Relaxed point defects in V4GaGeC2 (P-6m2)

Each is one defect in a periodic cell, named by the atoms that it adds and removes. Nearby atoms may have rearranged, and its site needn't be the most stable one. Unless it was free, the lattice is the bulk crystal's, which may come from another functional.

One interstitial He atom (C18Ga9Ge9HeV36), relaxed in r2SCAN with the lattice free:
73
Lattice="4.4586 7.7226 0 4.4586 -7.7226 0 0 0 -12.3941" pbc="T T T"
Ga 2.98 -5.153 -12.386
Ga 1.486 -2.566 -12.386
Ga 4.464 -2.571 -12.393
Ga 7.426 -2.571 -12.393
Ga 5.945 -0.006 -12.393
Ga 4.451 2.57 -12.386
He 1.486 0.858 -11.737
V 4.412 -5.98 -10.289
V 2.976 -3.43 -10.304
V 5.945 -3.421 -10.281
V 1.486 -0.912 -10.289
V 4.468 -0.864 -10.281
V 7.422 -0.864 -10.281
V 3.019 1.743 -10.289
V 5.945 1.712 -10.304
V 4.455 4.292 -10.304
C 1.486 0.858 -9.302
C 4.456 -4.286 -9.227
C 2.975 -1.721 -9.227
C 5.945 -1.716 -9.197
C 4.464 0.858 -9.227
C 7.426 0.858 -9.227
C 2.975 3.437 -9.227
C 5.945 3.432 -9.241
C 4.456 6.002 -9.227
V 0.008 0.004 -8.153
V 2.965 0.004 -8.153
V 1.486 2.565 -8.153
V 4.452 -2.578 -8.127
V 5.945 0.008 -8.127
V 4.461 2.576 -8.143
V 7.429 2.576 -8.143
V 2.979 5.144 -8.127
V 5.945 5.146 -8.143
Ge 4.46 -6.007 -6.187
Ge 5.945 -3.454 -6.191
Ge 2.957 -3.441 -6.188
Ge 1.486 -0.857 -6.187
Ge 4.439 -0.847 -6.191
Ge 7.45 -0.847 -6.191
Ge 2.971 1.715 -6.187
Ge 5.945 1.734 -6.188
Ge 4.474 4.281 -6.188
V 4.441 -2.584 -4.27
V 5.945 0.021 -4.27
V 2.99 5.138 -4.27
V 2.971 -5.148 -4.227
V 1.486 -2.576 -4.227
V 0.011 0.006 -4.224
V 2.962 0.006 -4.224
V 1.486 2.562 -4.224
V 4.46 2.575 -4.227
C 5.945 -1.716 -3.228
C 4.455 -4.295 -3.145
C 2.967 -1.717 -3.145
C 1.486 0.858 -3.11
C 4.456 0.863 -3.145
C 7.433 0.863 -3.145
C 2.976 3.428 -3.145
C 5.945 3.432 -3.127
C 4.464 6.006 -3.145
V 2.981 -3.427 -2.072
V 5.945 -3.393 -2.136
V 4.492 -0.878 -2.136
V 7.397 -0.878 -2.136
V 5.945 1.706 -2.072
V 4.45 4.295 -2.072
V 4.458 -6.006 -2.048
V 1.486 -0.859 -2.048
V 2.974 1.717 -2.048
Ga 5.945 -4.865 -0.051
Ga 3.218 -0.142 -0.051
Ga 8.672 -0.142 -0.051
